Relaxed surfaces of WTiO4 (C2/m)

Miller indices refer to the conventional cell with roughly a = 9.5 Å, b = 5.8 Å, c = 4.7 Å, beta = 91.0°. A slab's termination, or an adsorbate's site, needn't be the most stable one. Unless it was free, the lattice is the bulk crystal's, which may come from another functional.

A (20-1) slab (32 O, 8 Ti and 8 W atoms), relaxed in r2SCAN+rVV10 with the first 20 atoms held:
48
Lattice="5.7824 0 0 -2.8912 6.4859 0 0 0 28.0151" pbc="T T F"
Ti 2.891 6.423 12.13
O 1.375 1.334 12.291
O 4.407 1.334 12.291
W 1.638 3.265 12.309
W 4.144 3.265 12.309
O -1.375 5.197 12.328
O 1.375 5.197 12.328
Ti 2.891 0.107 12.489
O 0 3.232 13.625
O 2.891 3.306 13.853
O 0 0.003 14.162
O 2.891 0.077 14.39
Ti 0 3.202 15.526
W 1.253 0.044 15.706
W 4.53 0.044 15.706
O 1.516 1.976 15.724
O 4.266 1.976 15.724
O -1.375 4.599 15.687
O 1.375 4.599 15.687
Ti 2.891 3.373 15.885
O 2.891 0.309 7.419
O 2.891 6.306 7.641
O -1.376 4.431 8.7
O 1.376 4.431 8.7
O 1.423 1.894 8.832
O 4.359 1.894 8.832
W -1.316 6.383 8.776
W 1.316 6.383 8.776
Ti 2.891 3.191 8.912
Ti 0 3.121 9.193
O 2.891 6.407 10.169
O 2.891 0.018 10.278
O 2.891 3.273 10.738
O 0 3.259 10.996
O 2.891 0.051 17.019
O 0 0.036 17.277
O 0 3.291 17.737
O 2.891 3.388 17.846
Ti 2.891 0.189 18.822
Ti 0 0.119 19.103
O 1.468 1.416 19.183
O 4.315 1.416 19.183
W -1.316 3.413 19.239
W 1.316 3.413 19.239
O -1.376 5.364 19.315
O 1.376 5.364 19.315
O 2.891 3.489 20.374
O 0 3 20.596

A (110) slab (24 O, 6 Ti and 6 W atoms), relaxed in r2SCAN+rVV10 with the first 12 atoms held:
36
Lattice="4.7112 0 0 0.216 5.4973 0 0 0 28.6058" pbc="T T F"
O 0.926 0.796 12.336
O 1.568 3.601 12.288
Ti 2.275 1.935 13.04
W 0.216 4.636 13.237
O 3.359 0.45 13.739
O 3.786 3.092 13.756
O 1.357 4.861 14.85
O 1.568 2.006 14.867
W 0.216 3.318 15.368
Ti 2.652 0.521 15.566
O 4.002 1.66 16.27
O 3.575 4.353 16.318
O 1.028 1.232 7.197
O 0.916 3.904 7.722
Ti 1.952 5.275 8.221
W 4.764 2.253 8.408
O 3.448 0.731 8.81
O 3.287 3.502 8.769
O 1.112 2.433 10.002
O 1.567 5.055 10.068
W 4.684 0.839 10.447
Ti 2.694 3.57 10.58
O 3.353 1.931 11.386
O 3.984 4.709 11.353
O 1.575 0.525 17.22
O 1.16 3.245 17.253
Ti 2.45 4.383 18.026
W 0.244 1.617 18.159
O 3.576 2.898 18.537
O 3.815 0.023 18.604
O 1.48 1.725 19.796
O 1.856 4.452 19.837
W 0.163 0.203 20.198
Ti 3.192 2.678 20.385
O 4.227 4.049 20.884
O 3.899 1.224 21.409

A (11-1) slab (32 O, 8 Ti and 8 W atoms), relaxed in r2SCAN+rVV10 with the first 20 atoms held:
48
Lattice="5.5015 0 0 2.2777 6.726 0 0 0 27.9251" pbc="T T F"
O 4.67 0.25 11.509
Ti 1.838 2.587 11.54
W 3.139 5.73 11.496
O 1.842 0.648 11.866
O 3.475 2.564 12.617
Ti 3.479 0.624 12.943
O 6.148 2.961 12.973
W 4.456 4.207 12.987
O 2.868 5.323 13.423
O 5.713 5.531 13.671
O 4.92 0.892 14.254
O 2.263 1.1 14.502
W 6.178 2.215 14.938
O 4.485 3.461 14.952
Ti 7.154 5.798 14.982
O 1.657 3.859 15.308
O 3.29 5.775 16.059
W 1.993 0.692 16.429
Ti 3.294 3.835 16.385
O 5.963 6.173 16.416
O 2.406 1.086 7.268
O 5.017 1.411 7.701
O 4.329 4.278 8.015
W 3.361 2.514 8.133
O 1.696 3.597 8.239
Ti 4.343 6.237 8.184
O 5.905 6.119 9.121
Ti 5.915 4.098 9.369
W 4.715 1.081 9.544
O 3.122 6.485 9.499
O 3.04 2.117 9.99
O 5.927 2.329 10.278
O 1.867 4.409 10.817
O 4.691 4.594 11.016
O 5.942 1.828 16.909
O 3.265 2.013 17.109
O 4.706 4.094 17.647
O 2.091 4.305 17.935
W 5.918 5.341 18.381
O 4.288 6.663 18.427
Ti 4.718 2.325 18.557
O 4.728 0.304 18.804
Ti 0.788 0.185 19.741
O 3.436 2.826 19.686
W 1.77 3.909 19.792
O 0.803 2.145 19.91
O 5.617 5.012 20.224
O 2.725 5.337 20.657

A (31-1) slab (40 O, 10 Ti and 10 W atoms), relaxed in r2SCAN+rVV10 with the first 22 atoms held:
60
Lattice="7.1012 0 0 0.628 7.4322 0 0 0 27.1237" pbc="T T F"
O 4.187 4.56 11.439
W 2.315 4.065 11.671
Ti 6.022 4.022 11.896
O 0.658 3.144 12.124
O 4.75 7.098 12.197
O 1.843 5.803 12.514
O 5.306 2.325 12.587
Ti 7.044 1.447 12.815
W 3.649 1.403 13.039
O 1.778 0.909 13.272
O 2.952 3.324 13.532
O 5.995 4.879 13.592
O 7.169 7.294 13.852
W 5.297 6.8 14.085
Ti 1.903 6.756 14.309
O 3.64 5.878 14.537
O 7.104 2.4 14.61
O 4.197 1.106 14.927
O 1.188 5.06 15
Ti 2.925 4.181 15.228
W 6.632 4.138 15.452
O 4.76 3.643 15.685
O 5.877 1.434 7.423
O 7.03 3.864 7.431
O 3.46 2.772 8.096
Ti 1.551 3.377 8.206
W 5.439 3.208 8.255
O 4.761 5 8.81
O 0.623 6.783 8.881
O 1.216 1.743 8.963
W 6.363 1.157 9.234
Ti 3.109 1.369 9.515
O 4.704 0.295 9.667
O 1.76 4.354 9.706
O 6.007 3.017 10.1
O 2.984 7.038 10.066
Ti 4.615 6.02 10.263
W 1.27 6.133 10.588
O 6.511 5.575 10.911
O 7.085 0.552 11.14
O 3.022 2.167 11.134
O 1.233 0.219 15.984
O 5.925 6.036 15.99
O 2.436 2.628 16.213
W 0.576 2.07 16.536
Ti 4.332 2.183 16.861
O 2.94 5.186 17.024
O 5.963 1.165 17.058
O 7.187 3.85 17.417
O 3.615 0.476 17.457
Ti 5.838 6.835 17.609
W 2.584 7.046 17.889
O 1.223 1.42 18.243
O 0.63 6.46 18.161
O 4.186 3.203 18.314
Ti 7.395 4.826 18.918
W 3.508 4.995 18.869
O 5.487 5.431 19.028
O 1.917 4.339 19.692
O 3.07 6.769 19.701

A (20-1) slab (96 O, 24 Ti and 24 W atoms), relaxed in r2SCAN+rVV10 with the first 60 atoms held:
144
Lattice="5.7824 0 0 -2.8912 19.4578 0 0 0 28.0151" pbc="T T F"
Ti 2.891 6.423 12.13
Ti 0 12.909 12.13
Ti 2.891 19.395 12.13
O 1.375 1.334 12.291
O 4.407 1.334 12.291
W 1.638 3.265 12.309
W 4.144 3.265 12.309
O 1.375 5.197 12.328
O 4.407 5.197 12.328
O 1.516 7.82 12.291
O 4.266 7.82 12.291
W -1.253 9.751 12.309
W 1.253 9.751 12.309
O -1.516 11.683 12.328
O 1.516 11.683 12.328
O -1.375 14.305 12.291
O 1.375 14.305 12.291
W -1.638 16.237 12.309
W 1.638 16.237 12.309
O -1.375 18.169 12.328
O 1.375 18.169 12.328
Ti 2.891 0.107 12.489
Ti 0 6.593 12.489
Ti 2.891 13.079 12.489
O 0 3.232 13.625
O 2.891 9.718 13.625
O 0 16.204 13.625
O 2.891 3.306 13.853
O 0 9.792 13.853
O 2.891 16.278 13.853
O 0 0.003 14.162
O 2.891 6.489 14.162
O 0 12.975 14.162
O 2.891 0.077 14.39
O 0 6.563 14.39
O 2.891 13.049 14.39
Ti 0 3.202 15.526
Ti 2.891 9.688 15.526
Ti 0 16.174 15.526
W 1.253 0.044 15.706
W 4.53 0.044 15.706
O 1.516 1.976 15.724
O 4.266 1.976 15.724
O 1.375 4.599 15.687
O 4.407 4.599 15.687
W 1.638 6.53 15.706
W 4.144 6.53 15.706
O 1.375 8.462 15.724
O 4.407 8.462 15.724
O -1.516 11.085 15.687
O 1.516 11.085 15.687
W -1.253 13.016 15.706
W 1.253 13.016 15.706
O -1.516 14.948 15.724
O 1.516 14.948 15.724
O -1.375 17.571 15.687
O 1.375 17.571 15.687
Ti 2.891 3.373 15.885
Ti 0 9.859 15.885
Ti 2.891 16.344 15.885
O 2.89 0.305 7.42
O 0.001 6.79 7.419
O 2.891 13.276 7.419
O 2.891 6.302 7.64
O 0 12.788 7.64
O 2.892 19.275 7.641
O 1.377 4.425 8.701
O 4.406 4.425 8.695
O -1.514 10.911 8.696
O 1.514 10.911 8.7
O -1.377 17.397 8.699
O 1.376 17.397 8.697
O 1.424 1.888 8.838
O 4.359 1.888 8.83
W 1.316 6.378 8.775
W 4.467 6.377 8.776
O 1.468 8.374 8.837
O 4.314 8.374 8.831
W -1.576 12.863 8.776
W 1.575 12.863 8.776
O -1.424 14.86 8.833
O 1.424 14.86 8.834
W -1.316 19.35 8.775
W 1.315 19.349 8.777
Ti 2.892 3.186 8.913
Ti -0.001 9.671 8.913
Ti 2.891 16.157 8.913
Ti 0 3.116 9.193
Ti 2.892 9.603 9.193
Ti 0 16.089 9.193
O 2.893 6.401 10.169
O 0 12.887 10.169
O 2.89 19.373 10.169
O 2.891 0.013 10.278
O 0 6.498 10.277
O 2.891 12.984 10.277
O 2.892 3.273 10.738
O 0 9.758 10.738
O 2.891 16.244 10.738
O 0 3.258 10.996
O 2.892 9.744 10.996
O 0 16.23 10.996
O 2.891 0.052 17.019
O 0 6.538 17.019
O 2.891 13.024 17.019
O 0 0.037 17.277
O 2.891 6.523 17.277
O 0 13.009 17.277
O 0 3.298 17.738
O 2.891 9.784 17.738
O 0 16.27 17.738
O 2.891 3.395 17.846
O 0 9.881 17.846
O 2.891 16.367 17.846
Ti 2.891 0.193 18.822
Ti 0 6.679 18.822
Ti 2.891 13.165 18.822
Ti 0 0.125 19.102
Ti 2.891 6.611 19.102
Ti 0 13.097 19.102
O 1.468 1.422 19.181
O 4.315 1.422 19.181
W 1.316 3.419 19.239
W 4.467 3.419 19.239
O 1.423 7.908 19.181
O 4.359 7.908 19.181
W 1.576 9.905 19.239
W 4.207 9.905 19.239
O -1.468 14.394 19.181
O 1.468 14.394 19.181
W -1.316 16.391 19.239
W 1.316 16.391 19.239
O 1.377 5.371 19.317
O 4.406 5.371 19.317
O -1.514 11.857 19.317
O 1.515 11.857 19.317
O -1.376 18.343 19.317
O 1.377 18.343 19.317
O 2.891 3.494 20.375
O 0 9.979 20.375
O 2.891 16.465 20.374
O 0 3.006 20.596
O 2.891 9.492 20.596
O 0 15.978 20.596
